Relaxed structures from a DFT study of pyridine adsorbed on amorphous SiO2 with 4.1 OH per nm²

They can include metastable forms and reference structures, such as a clean host or a free molecule. Learned potentials proposed many of the starting structures, and made any amorphous part.

A slab (C5H17NO60Si29), relaxed in r2SCAN+rVV10 with the first 34 atoms held:
112
Lattice="12.0481 0 0 -0.1842 12.0409 0 0 0 32" pbc="T T F"
H 6.495 8.504 5
H 1.397 2.37 5.221
H 5.891 4.253 5.189
H 11.44 11.547 5.236
O 0.269 11.591 5.618
O 0.771 2.226 5.933
O 8.161 3.645 6.092
H 10.633 4.226 6.212
Si 6.606 3.958 6.436
Si 6.571 8.685 6.449
Si 0.771 0.764 6.654
O 7.192 10.182 6.744
H 2.94 4.14 6.884
Si 9.444 3.98 7.027
O 5.941 2.668 7.147
O 7.549 7.546 7.092
O 5.076 8.57 7.086
O 2.237 0.405 7.21
O 6.488 5.182 7.481
O 9.145 0.083 7.704
O 11.695 0.874 7.784
O 9.067 5.368 7.81
O 3.884 10.753 7.875
O 9.703 2.679 7.951
Si 7.654 6.183 7.968
Si 7.948 10.878 8
Si 3.326 0.06 8.346
Si 10.2 1.178 8.301
Si 4.285 9.267 8.312
O 8.806 9.659 8.647
O 2.967 8.441 8.835
O 6.863 11.426 9.101
O 5.329 9.28 9.562
O 2.308 11.819 9.685
Si 3.015 4.295 8.331
O 3.017 5.891 8.462
O 4.472 1.163 8.662
Si 5.366 2.514 8.668
O 4.384 3.744 8.989
O 1.806 3.592 9.156
O 7.314 6.42 9.533
Si 2.852 7.02 9.574
O 6.534 2.624 9.803
O 10.351 1.092 9.902
Si 9.194 9.467 10.214
O 1.41 6.79 10.277
O 10.683 9.988 10.485
O 11.732 3.267 10.562
O 4.135 7.033 10.581
Si 1.3 3.315 10.672
O 8.996 7.955 10.712
Si 7.109 11.49 10.705
O 9.05 3.176 10.785
Si 10.456 2.352 10.923
Si 4.962 8.403 10.913
O 7.97 0.861 11.031
Si 7.613 2.434 11.002
Si 7.651 7.077 10.965
Si 2.006 0.285 11.136
O 8.178 10.358 11.105
O 1.955 1.918 11.223
O 0.328 11.792 11.355
O 6.408 7.998 11.495
O 1.689 4.578 11.642
Si 1.17 6.128 11.745
O 5.868 11.337 11.734
Si 11.438 10.565 11.789
O 3.976 9.267 11.854
O 7.928 6.032 12.159
O 11.703 6.177 12.322
O 0.262 9.318 12.326
O 2.751 11.627 12.274
O 10.726 1.803 12.413
O 7.123 2.755 12.512
O 1.969 7.169 12.719
O 10.381 11.201 12.864
Si 3.361 10.278 12.958
Si 1.168 8.451 13.359
Si 5.944 11.288 13.386
Si 10.296 0.657 13.469
H 7.989 10.374 13.505
Si 8.252 6.43 13.717
O 9.684 7.215 13.714
O 8.743 0.927 13.8
Si 11.174 6.607 13.829
Si 7.394 1.851 13.859
O 2.283 9.492 13.885
O 7.107 10.26 13.876
O 4.554 10.706 13.942
O 6.22 0.745 13.962
H 3.409 1.633 14.199
H 1.009 2.322 14.188
H 6.983 8.247 14.163
O 7.089 7.312 14.388
O 0.132 7.775 14.405
C 3.119 2.619 14.539
C 1.786 2.997 14.532
O 8.443 5.074 14.598
O 11.211 0.749 14.802
O 11.113 5.321 14.797
H -0.051 4.773 14.89
H 9.384 4.946 14.852
H 5.115 3.26 15.029
C 4.067 3.528 14.991
H 7.67 3.7 15.031
N 1.38 4.199 14.954
O 7.352 2.777 15.16
C 3.65 4.784 15.411
C 2.297 5.075 15.382
H 10.928 1.329 15.511
H 1.916 6.037 15.709
H 4.36 5.525 15.757

A slab (C5H17NO60Si29), relaxed in r2SCAN+rVV10 with the first 34 atoms held:
112
Lattice="12.0481 0 0 -0.1842 12.0409 0 0 0 32" pbc="T T F"
H 6.495 8.504 5
H 1.397 2.37 5.221
H 5.891 4.253 5.189
H 11.44 11.547 5.236
O 0.269 11.591 5.618
O 0.771 2.226 5.933
O 8.161 3.645 6.092
H 10.633 4.226 6.212
Si 6.606 3.958 6.436
Si 6.571 8.685 6.449
Si 0.771 0.764 6.654
O 7.192 10.182 6.744
H 2.94 4.14 6.884
Si 9.444 3.98 7.027
O 5.941 2.668 7.147
O 7.549 7.546 7.092
O 5.076 8.57 7.086
O 2.237 0.405 7.21
O 6.488 5.182 7.481
O 9.145 0.083 7.704
O 11.695 0.874 7.784
O 9.067 5.368 7.81
O 3.884 10.753 7.875
O 9.703 2.679 7.951
Si 7.654 6.183 7.968
Si 7.948 10.878 8
Si 3.326 0.06 8.346
Si 10.2 1.178 8.301
Si 4.285 9.267 8.312
O 8.806 9.659 8.647
O 2.967 8.441 8.835
O 6.863 11.426 9.101
O 5.329 9.28 9.562
O 2.308 11.819 9.685
Si 3.014 4.295 8.331
O 3.018 5.891 8.463
O 4.472 1.163 8.662
Si 5.366 2.515 8.668
O 4.383 3.744 8.989
O 1.805 3.592 9.156
O 7.315 6.42 9.533
Si 2.852 7.021 9.574
O 6.534 2.625 9.803
O 10.352 1.092 9.902
Si 9.194 9.468 10.214
O 1.41 6.79 10.277
O 10.683 9.989 10.485
O 11.733 3.267 10.565
O 4.134 7.033 10.581
Si 1.3 3.315 10.672
O 8.996 7.955 10.712
Si 7.109 11.49 10.705
O 9.05 3.176 10.785
Si 10.456 2.352 10.924
Si 4.962 8.403 10.913
O 7.97 0.862 11.028
Si 7.613 2.434 11.001
Si 7.652 7.077 10.965
Si 2.007 0.285 11.136
O 8.178 10.359 11.105
O 1.956 1.919 11.222
O 0.329 11.792 11.355
O 6.408 7.998 11.495
O 1.691 4.578 11.642
Si 1.171 6.128 11.745
O 5.869 11.338 11.735
Si 11.439 10.565 11.789
O 3.977 9.267 11.854
O 7.928 6.033 12.159
O 11.704 6.176 12.323
O 0.263 9.317 12.323
O 2.752 11.628 12.273
O 10.725 1.802 12.413
O 7.123 2.754 12.511
O 1.97 7.169 12.72
O 10.384 11.2 12.866
Si 3.361 10.278 12.958
Si 1.168 8.452 13.358
Si 5.944 11.289 13.387
Si 10.296 0.655 13.469
H 7.99 10.378 13.512
Si 8.252 6.431 13.716
O 9.684 7.215 13.714
O 8.74 0.919 13.795
Si 11.174 6.607 13.83
Si 7.395 1.849 13.858
O 2.282 9.493 13.884
O 7.106 10.26 13.877
O 4.554 10.706 13.943
O 6.218 0.746 13.964
H 3.401 1.627 14.195
H 1.002 2.322 14.194
H 6.983 8.248 14.163
O 7.089 7.312 14.388
O 0.131 7.776 14.405
C 3.114 2.614 14.535
C 1.782 2.995 14.533
O 8.444 5.075 14.597
O 11.205 0.754 14.805
O 11.114 5.323 14.8
H -0.051 4.775 14.893
H 9.384 4.948 14.853
H 5.114 3.251 15.014
C 4.066 3.521 14.98
H 7.674 3.7 15.029
N 1.381 4.199 14.955
O 7.359 2.775 15.159
C 3.654 4.779 15.401
C 2.301 5.073 15.377
H 10.909 1.322 15.518
H 4.367 5.518 15.744
H 1.924 6.037 15.704

A slab (C5H17NO60Si29), relaxed in r2SCAN+rVV10 with the first 34 atoms held:
112
Lattice="12.0481 0 0 -0.1842 12.0409 0 0 0 32" pbc="T T F"
H 6.495 8.504 5
H 1.397 2.37 5.221
H 5.891 4.253 5.189
H 11.44 11.547 5.236
O 0.269 11.591 5.618
O 0.771 2.226 5.933
O 8.161 3.645 6.092
H 10.633 4.226 6.212
Si 6.606 3.958 6.436
Si 6.571 8.685 6.449
Si 0.771 0.764 6.654
O 7.192 10.182 6.744
H 2.94 4.14 6.884
Si 9.444 3.98 7.027
O 5.941 2.668 7.147
O 7.549 7.546 7.092
O 5.076 8.57 7.086
O 2.237 0.405 7.21
O 6.488 5.182 7.481
O 9.145 0.083 7.704
O 11.695 0.874 7.784
O 9.067 5.368 7.81
O 3.884 10.753 7.875
O 9.703 2.679 7.951
Si 7.654 6.183 7.968
Si 7.948 10.878 8
Si 3.326 0.06 8.346
Si 10.2 1.178 8.301
Si 4.285 9.267 8.312
O 8.806 9.659 8.647
O 2.967 8.441 8.835
O 6.863 11.426 9.101
O 5.329 9.28 9.562
O 2.308 11.819 9.685
Si 3.015 4.295 8.331
O 3.017 5.89 8.463
O 4.472 1.163 8.662
Si 5.366 2.515 8.668
O 4.383 3.744 8.989
O 1.806 3.591 9.156
O 7.314 6.42 9.533
Si 2.852 7.021 9.574
O 6.534 2.624 9.803
O 10.351 1.092 9.902
Si 9.194 9.467 10.214
O 1.41 6.79 10.277
O 10.683 9.986 10.486
O 11.732 3.266 10.563
O 4.134 7.033 10.581
Si 1.3 3.315 10.672
O 8.995 7.955 10.712
Si 7.109 11.49 10.705
O 9.05 3.176 10.785
Si 10.456 2.351 10.924
Si 4.962 8.404 10.913
O 7.97 0.862 11.03
Si 7.613 2.434 11.002
Si 7.651 7.077 10.965
Si 2.006 0.285 11.136
O 8.178 10.359 11.105
O 1.955 1.918 11.223
O 0.327 11.792 11.353
O 6.407 7.998 11.495
O 1.688 4.578 11.642
Si 1.169 6.128 11.745
O 5.868 11.338 11.734
Si 11.439 10.565 11.789
O 3.976 9.268 11.853
O 7.927 6.032 12.158
O 11.702 6.177 12.321
O 0.266 9.319 12.324
O 2.749 11.626 12.275
O 10.725 1.802 12.413
O 7.123 2.754 12.512
O 1.969 7.168 12.72
O 10.383 11.199 12.865
Si 3.361 10.278 12.959
Si 1.169 8.451 13.359
Si 5.944 11.289 13.386
Si 10.296 0.655 13.469
H 7.989 10.373 13.507
Si 8.252 6.43 13.716
O 9.683 7.215 13.713
O 8.741 0.922 13.797
Si 11.173 6.607 13.828
Si 7.395 1.85 13.859
O 2.283 9.491 13.886
O 7.105 10.26 13.877
O 4.553 10.707 13.942
O 6.219 0.745 13.964
H 3.408 1.637 14.194
H 1.008 2.327 14.175
H 6.981 8.245 14.163
O 7.089 7.31 14.388
O 0.13 7.776 14.404
C 3.116 2.62 14.543
C 1.783 2.998 14.531
O 8.444 5.073 14.596
O 11.209 0.75 14.802
O 11.112 5.322 14.796
H -0.053 4.773 14.891
H 9.385 4.946 14.851
H 5.11 3.258 15.046
C 4.061 3.525 15.008
H 7.672 3.699 15.03
N 1.375 4.196 14.963
O 7.356 2.775 15.161
C 3.642 4.777 15.438
C 2.289 5.068 15.404
H 10.927 1.331 15.511
H 1.906 6.027 15.738
H 4.349 5.515 15.794

A slab (C5H17NO60Si29), relaxed in r2SCAN+rVV10 with the first 34 atoms held:
112
Lattice="12.0481 0 0 -0.1842 12.0409 0 0 0 32" pbc="T T F"
H 6.495 8.504 5
H 1.397 2.37 5.221
H 5.891 4.253 5.189
H 11.44 11.547 5.236
O 0.269 11.591 5.618
O 0.771 2.226 5.933
O 8.161 3.645 6.092
H 10.633 4.226 6.212
Si 6.606 3.958 6.436
Si 6.571 8.685 6.449
Si 0.771 0.764 6.654
O 7.192 10.182 6.744
H 2.94 4.14 6.884
Si 9.444 3.98 7.027
O 5.941 2.668 7.147
O 7.549 7.546 7.092
O 5.076 8.57 7.086
O 2.237 0.405 7.21
O 6.488 5.182 7.481
O 9.145 0.083 7.704
O 11.695 0.874 7.784
O 9.067 5.368 7.81
O 3.884 10.753 7.875
O 9.703 2.679 7.951
Si 7.654 6.183 7.968
Si 7.948 10.878 8
Si 3.326 0.06 8.346
Si 10.2 1.178 8.301
Si 4.285 9.267 8.312
O 8.806 9.659 8.647
O 2.967 8.441 8.835
O 6.863 11.426 9.101
O 5.329 9.28 9.562
O 2.308 11.819 9.685
Si 3.015 4.295 8.331
O 3.017 5.89 8.463
O 4.472 1.163 8.662
Si 5.366 2.515 8.668
O 4.383 3.744 8.989
O 1.806 3.591 9.156
O 7.314 6.42 9.533
Si 2.852 7.021 9.574
O 6.534 2.624 9.803
O 10.351 1.092 9.902
Si 9.194 9.467 10.214
O 1.41 6.79 10.278
O 10.683 9.987 10.487
O 11.732 3.267 10.562
O 4.135 7.033 10.581
Si 1.3 3.315 10.672
O 8.996 7.955 10.712
Si 7.109 11.491 10.705
O 9.049 3.177 10.785
Si 10.456 2.352 10.923
Si 4.962 8.404 10.913
O 7.97 0.862 11.03
Si 7.613 2.434 11.001
Si 7.651 7.077 10.965
Si 2.006 0.285 11.136
O 8.178 10.359 11.105
O 1.954 1.918 11.223
O 0.327 11.792 11.355
O 6.408 7.998 11.495
O 1.688 4.578 11.642
Si 1.17 6.128 11.745
O 5.868 11.338 11.734
Si 11.438 10.565 11.791
O 3.976 9.268 11.854
O 7.928 6.033 12.159
O 11.702 6.178 12.321
O 0.264 9.319 12.326
O 2.75 11.627 12.274
O 10.726 1.804 12.413
O 7.122 2.756 12.511
O 1.969 7.168 12.721
O 10.382 11.201 12.866
Si 3.361 10.278 12.959
Si 1.169 8.451 13.36
Si 5.944 11.289 13.386
Si 10.296 0.658 13.47
H 7.99 10.376 13.507
Si 8.253 6.43 13.717
O 9.684 7.215 13.714
O 8.742 0.928 13.798
Si 11.174 6.607 13.828
Si 7.393 1.853 13.859
O 2.284 9.492 13.886
O 7.106 10.261 13.877
O 4.554 10.707 13.942
O 6.219 0.746 13.964
H 1.012 2.351 14.146
H 3.399 1.623 14.231
H 6.984 8.247 14.164
O 7.091 7.311 14.389
O 0.131 7.775 14.406
C 1.785 3.004 14.536
C 3.111 2.605 14.586
O 8.445 5.073 14.596
O 11.21 0.751 14.802
O 11.115 5.321 14.795
H -0.046 4.779 14.891
H 9.386 4.945 14.851
H 7.668 3.702 15.03
N 1.382 4.202 14.973
C 4.054 3.485 15.1
O 7.351 2.778 15.161
H 5.096 3.199 15.171
H 10.937 1.345 15.504
C 3.64 4.738 15.534
C 2.294 5.053 15.457
H 1.915 6.014 15.792
H 4.346 5.458 15.927
